Relaxed structures from a DFT study of N on O's site in amorphous InGaZnO4 (cooled at 3 K/ps)

They can include metastable forms and reference structures, such as a clean host or a free molecule. Learned potentials proposed many of the starting structures, and made any amorphous part.

A periodic cell (Ga24In24NO95Zn24, charge -1), relaxed in HSE06:
168
Lattice="12.8569 0 0 0 12.8569 0 0 0 12.8569" pbc="T T T"
Ga 9.641 7.366 0.147
O 3.874 12.696 0.075
In 8.067 2.971 0.243
O 9.83 9.152 0.244
Ga 2.554 1.205 0.262
Zn 2.431 11.175 0.361
O 1.167 12.711 0.384
Zn 10.255 0.018 0.567
O 6.456 4.474 0.726
O 6.699 9.282 0.673
O 10.96 6.318 0.905
Zn 12.828 6.834 0.894
O 3.817 7.141 0.878
Ga 4.676 4.071 0.98
O 8.04 6.848 0.994
Zn 4.298 9.004 0.983
In 5.565 0.583 1.119
O 0.085 8.753 1.096
O 4.178 2.234 1.217
Zn 0.346 3.585 1.195
Zn 7.533 10.972 1.318
O 1.12 5.354 1.381
In 11.121 10.168 1.502
O 7.194 1.724 1.716
O 1.553 2.091 1.712
O 9.337 3.977 1.717
O 9.294 11.635 1.771
O 11.307 0.805 2.027
O 2.808 10.194 2.023
Ga 6.79 8.15 2.184
O 6.033 11.78 2.23
In 0.402 0.238 2.334
Zn 10.448 2.468 2.368
In 7.752 5.237 2.413
Ga 10.851 5.32 2.494
O 3.938 4.593 2.566
O 12.822 11.034 2.718
O 11.855 3.77 2.829
O 5.049 8.834 2.789
In 1.214 9.156 2.799
In 4.18 6.747 3.017
In 3.037 2.667 3.1
Ga 1.272 5.711 3.134
O 6.292 6.566 3.066
In 4.442 10.932 3.22
O 2.165 7.305 3.342
O 8.05 8.963 3.253
O 10.84 9.399 3.418
Zn 9.576 12.646 3.411
O 3.498 12.82 3.426
Ga 7.423 2.207 3.451
O 9.484 6.052 3.545
O 12.355 6.271 3.508
O 9.19 1.745 3.802
Zn 9.694 7.982 3.829
O 7.061 3.94 3.864
O 1.67 4.198 4.138
O 0.896 1.018 4.289
O 6.381 1.229 4.587
Ga 7.667 9.998 4.677
In 11.898 10.591 4.708
Zn 12.715 3.777 4.798
O 8.438 11.684 4.801
O 11.015 12.509 4.788
O 0.478 8.892 4.888
O 5.908 10.719 4.888
O 3.727 2.54 5.049
Zn 6.094 5.247 5.07
O 4.214 6.027 5.081
In 2.527 12.742 5.189
In 12.471 7.036 5.444
O 3.248 10.492 5.354
Ga 12.414 0.604 5.487
Zn 9.721 2.474 5.486
Zn 3.146 4.396 5.491
O 0.798 11.498 5.546
Zn 9.381 5.872 5.579
O 10.494 7.506 5.721
Ga 5.454 2.32 5.774
O 11.772 2.389 5.764
In 6.71 12.404 5.867
Ga 1.638 9.835 6.057
O 7.507 6.265 6.181
O 5.26 8.303 6.21
O 8.084 9.075 6.19
O 9.442 4.13 6.347
O 0.019 5.208 6.287
Ga 4.773 10.026 6.268
Zn 9.727 12.079 6.422
N 5.828 3.94 6.565
Ga 3.97 6.896 6.74
O 2.535 8.125 6.816
O 11.019 10.595 6.76
Ga 6.858 7.79 6.999
Zn 9.905 8.961 6.986
O 5.897 1.019 7.095
O 9.6 1.192 7.053
O 2.87 0.263 7.163
O 2.983 5.093 7.334
O 12.382 0.24 7.362
In 7.689 4.428 7.47
O 8.043 11.866 7.509
O 5.346 11.119 7.584
O 0.713 9.867 7.71
In 11.328 2.139 7.863
Zn 4.575 3.882 8.023
Zn 1.376 0.906 8.149
In 1.046 4.96 8.102
O 5.225 6.665 8.115
Ga 12.322 11.261 8.101
In 7.923 0.953 8.368
Ga 1.652 8.394 8.425
In 4.508 0.306 8.533
O 0.45 2.665 8.497
O 0.577 6.979 8.644
O 10.179 8.251 8.74
O 7.337 8.428 8.678
O 7.652 2.888 8.854
O 8.607 5.634 8.936
In 7.006 10.638 8.935
O 3.809 2.312 8.97
Ga 8.71 7.381 9.394
O 2.782 9.396 9.421
O 1.041 12.235 9.377
Zn 11.714 7.395 9.506
O 6.387 12.764 9.589
O 10.606 2.886 9.669
O 11.482 11.186 9.722
O 5.176 4.472 9.949
Ga 5.127 6.33 9.899
Ga 2.294 11.057 9.974
O 1.517 4.513 10.142
Zn 9.809 4.656 10.166
O 11.559 5.581 10.208
O 3.796 12.063 10.204
O 8.876 0.487 10.258
Zn 6.834 3.482 10.448
O 5.708 9.985 10.526
O 8.391 10.284 10.567
In 0.351 2.626 10.659
In 3.407 3.443 10.653
O 3.575 6.983 10.691
Zn 4.109 8.841 10.725
Ga 10.207 1.565 10.893
O 11.971 1.052 11.038
In 10.354 9.944 11.013
Ga 7.248 0.418 11.148
O 11.818 8.507 11.072
Ga 0.186 5.396 11.236
O 6.256 7.031 11.153
O 8.885 7.439 11.268
In 12.734 12.046 11.293
O 2.179 2.013 11.519
O 8.335 4.351 11.5
In 7.217 8.883 11.579
O 1.351 10.552 11.553
Ga 4.91 11.453 11.589
O 6.621 2.025 11.77
O 1.142 6.803 12.005
Zn 0.553 8.837 11.984
O 12.642 3.875 12.221
Zn 7.255 5.828 12.244
O 3.896 10.037 12.307
O 3.607 4.587 12.399
Ga 2.975 6.34 12.352
O 6.509 12.131 12.388
O 9.616 1.643 12.618
O 11.221 11.379 12.561
